Relaxed surfaces of In3GaTe4 (I-42m)

Miller indices refer to the conventional cell with roughly a = 8.6 Å, c = 7.0 Å. A slab's termination, or an adsorbate's site, needn't be the most stable one. Unless it was free, the lattice is the bulk crystal's, which may come from another functional.

A (110) slab (2 Ga, 6 In and 8 Te atoms), relaxed in RPBE with the first 12 atoms held:
16
Lattice="7.2088 0 0 3.6494 6.2168 0 0 0 26.8519" pbc="T T F"
In 0 0 10.298
Te 4.403 0.602 10.298
Te 8.11 2.724 10.298
Ga 5.429 3.108 10.298
Te 4.602 4.554 12.434
In 2.715 1.554 13.426
In 8.144 4.663 13.426
Te 6.381 1.445 14.418
Ga 0 0 16.554
In 5.429 3.108 16.554
Te 2.623 3.71 16.554
Te 6.33 5.833 16.554
In 7.856 4.81 7.68
Te 4.579 4.527 8.178
Te 6.359 1.419 18.674
In 2.426 1.702 19.172

A (110) slab (2 Ga, 6 In and 8 Te atoms), relaxed in RPBE with the first 10 atoms held:
16
Lattice="7.2088 0 0 3.6494 6.2168 0 0 0 26.8519" pbc="T T F"
In 7.856 4.81 6.43
Te 4.579 4.527 6.928
In 0 0 9.048
Te 4.403 0.602 9.048
Te 8.11 2.724 9.048
Ga 5.429 3.108 9.048
Te 4.602 4.554 11.184
In 2.715 1.554 12.176
In 8.144 4.663 12.176
Te 6.381 1.445 13.168
Te 2.674 3.651 15.248
In 5.499 3.101 15.347
Te 6.292 5.863 15.312
Ga 10.816 6.2 15.309
Te 6.351 1.378 17.456
In 2.455 1.711 17.92

A (110) slab with O added as an adsorbate (2 Ga, 6 In, 1 O and 8 Te atoms), relaxed in RPBE with the first 10 atoms held:
17
Lattice="-3.5595 6.2168 0 -7.2088 0 0 0 0 26.8519" pbc="T T F"
In -6.562 4.81 6.43
Te -2.63 4.527 6.928
In 0 0 9.048
Te -2.806 0.602 9.048
Te -6.308 2.724 9.048
Ga -1.78 3.108 9.048
Te -2.607 4.554 11.184
In -4.494 1.554 12.176
In -6.274 4.663 12.176
Te -0.827 1.445 13.168
In -1.85 3.19 15.203
Te -7.727 5.698 15.241
Te -4.65 3.859 15.269
Ga -0.372 0.202 15.554
O -5.762 0.4 16.123
Te -1.43 1.615 17.544
In -5.348 1.917 17.991

A (110) slab with O added as an adsorbate (2 Ga, 6 In, 1 O and 8 Te atoms), relaxed in RPBE with the first 10 atoms held:
17
Lattice="-3.5595 6.2168 0 -7.2088 0 0 0 0 26.8519" pbc="T T F"
In -6.562 4.81 6.43
Te -2.63 4.527 6.928
In 0 0 9.048
Te -2.806 0.602 9.048
Te -6.308 2.724 9.048
Ga -1.78 3.108 9.048
Te -2.607 4.554 11.184
In -4.494 1.554 12.176
In -6.274 4.663 12.176
Te -0.827 1.445 13.168
Te -4.799 3.786 15.245
Te -8.048 5.699 15.153
Ga -3.512 6.133 15.238
In -8.513 2.957 15.577
O -3.343 2.81 16.256
Te -7.516 1.24 17.556
In -3.793 1.209 17.98

A (110) slab with O added as an adsorbate (2 Ga, 6 In, 1 O and 8 Te atoms), relaxed in RPBE with the first 10 atoms held:
17
Lattice="-3.5595 6.2168 0 -7.2088 0 0 0 0 26.8519" pbc="T T F"
In -6.562 4.81 6.43
Te -2.63 4.527 6.928
In 0 0 9.048
Te -2.806 0.602 9.048
Te -6.308 2.724 9.048
Ga -1.78 3.108 9.048
Te -2.607 4.554 11.184
In -4.494 1.554 12.176
In -6.274 4.663 12.176
Te -0.827 1.445 13.168
O -7.47 4.903 14.668
In -8.7 3.274 15.23
Te -4.348 0.522 15.326
Ga -7.045 0.378 15.466
Te -4.156 4.038 15.666
Te -7.699 1.926 17.542
In -3.702 1.964 18.273

A (110) slab with CO added as an adsorbate (1 C, 2 Ga, 6 In, 1 O and 8 Te atoms), relaxed in RPBE with the first 10 atoms held:
18
Lattice="-3.5595 6.2168 0 -7.2088 0 0 0 0 26.8519" pbc="T T F"
In -6.562 4.81 6.43
Te -2.63 4.527 6.928
In 0 0 9.048
Te -2.806 0.602 9.048
Te -6.308 2.724 9.048
Ga -1.78 3.108 9.048
Te -2.607 4.554 11.184
In -4.494 1.554 12.176
In -6.274 4.663 12.176
Te -0.827 1.445 13.168
In -8.915 3.101 15.347
Te -4.53 3.656 15.25
Te -8.119 5.86 15.292
Ga -3.593 6.203 15.308
Te -0.843 1.387 17.456
In -4.716 1.7 17.911
C -5.926 4.565 20.909
O -6.919 5.111 21.031

A (110) slab (2 Ga, 6 In and 8 Te atoms), relaxed in RPBE with the first 10 atoms held:
16
Lattice="-3.5595 6.2168 0 -7.2088 0 0 0 0 26.8519" pbc="T T F"
In -6.562 4.81 6.43
Te -2.63 4.527 6.928
In 0 0 9.048
Te -2.806 0.602 9.048
Te -6.308 2.724 9.048
Ga -1.78 3.108 9.048
Te -2.607 4.554 11.184
In -4.494 1.554 12.176
In -6.274 4.663 12.176
Te -0.827 1.445 13.168
In -8.915 3.101 15.347
Te -4.53 3.656 15.25
Te -8.119 5.86 15.292
Ga -3.593 6.203 15.308
Te -0.843 1.387 17.456
In -4.716 1.7 17.911
